Relaxed structures: GaS on PtTeSe

In the stack, the two sheets are strained by up to about 3% to share a cell.

The stack (Ga26Pt12S26Se12Te12), relaxed in r2SCAN+rVV10:
88
Lattice="13.0836 0 0 6.5418 11.3307 0 0 0 24.7843" pbc="T T F"
Te 4.364 0.005 6.965
Te 7.629 1.888 6.962
Te 14.172 1.891 6.966
Te 4.364 3.782 6.966
Te 10.9 3.775 6.966
Te 7.638 5.66 6.964
Te 14.175 5.666 6.973
Te 4.361 7.55 6.968
Te 10.905 7.551 6.969
Te 7.633 9.442 6.965
Te 14.17 9.444 6.969
Te 17.439 11.329 6.965
Pt 6.541 0.003 8.423
Pt 13.081 0 8.415
Pt 3.271 1.893 8.416
Pt 9.809 1.887 8.418
Pt 6.543 3.777 8.419
Pt 13.081 3.778 8.421
Pt 3.271 5.665 8.427
Pt 9.816 5.663 8.424
Pt 6.545 7.55 8.415
Pt 13.084 7.554 8.424
Pt 9.815 9.444 8.414
Pt 16.352 9.439 8.419
Se 2.18 0.007 9.74
Se 8.731 7.556 9.748
Se 5.452 9.432 9.744
Se 5.45 1.897 9.759
Se 11.981 1.886 9.75
Se 8.721 3.773 9.762
Se 15.257 3.777 9.758
Se 5.46 5.66 9.758
Se 11.993 5.667 9.763
Se 15.265 7.551 9.763
Se 11.996 9.45 9.757
Se 15.262 11.328 9.759
S 5.846 0.453 13.209
S 9.375 1.339 13.209
S 12.902 2.206 13.223
S 3.337 3.073 13.213
S 6.848 3.946 13.204
S 10.373 4.816 13.206
S 13.897 5.691 13.206
S 4.329 6.567 13.211
S 7.847 7.432 13.229
S 11.376 8.298 13.215
S 14.904 9.178 13.208
S 18.425 10.058 13.232
S 8.867 10.917 13.238
Ga 0.312 0.176 14.276
Ga 3.841 1.047 14.269
Ga 7.358 1.912 14.259
Ga 10.88 2.786 14.265
Ga 14.405 3.662 14.266
Ga 4.842 4.532 14.263
Ga 8.361 5.391 14.264
Ga 11.881 6.266 14.264
Ga 15.402 7.142 14.263
Ga 5.837 8.014 14.272
Ga 9.366 8.88 14.273
Ga 12.89 9.754 14.263
Ga 16.408 10.631 14.267
Ga 0.311 0.173 16.71
Ga 3.835 1.046 16.707
Ga 7.358 1.911 16.705
Ga 10.881 2.784 16.707
Ga 14.401 3.659 16.708
Ga 4.841 4.533 16.705
Ga 8.362 5.397 16.706
Ga 11.881 6.269 16.707
Ga 15.403 7.14 16.705
Ga 5.841 8.015 16.708
Ga 9.366 8.886 16.709
Ga 12.89 9.755 16.705
Ga 16.413 10.626 16.707
S 5.847 0.459 17.759
S 9.37 1.333 17.757
S 12.891 2.204 17.762
S 3.333 3.079 17.76
S 6.851 3.946 17.759
S 10.373 4.817 17.762
S 13.894 5.69 17.76
S 4.332 6.563 17.762
S 7.856 7.432 17.757
S 11.381 8.304 17.761
S 14.904 9.174 17.76
S 18.425 10.049 17.761
S 8.866 10.923 17.76
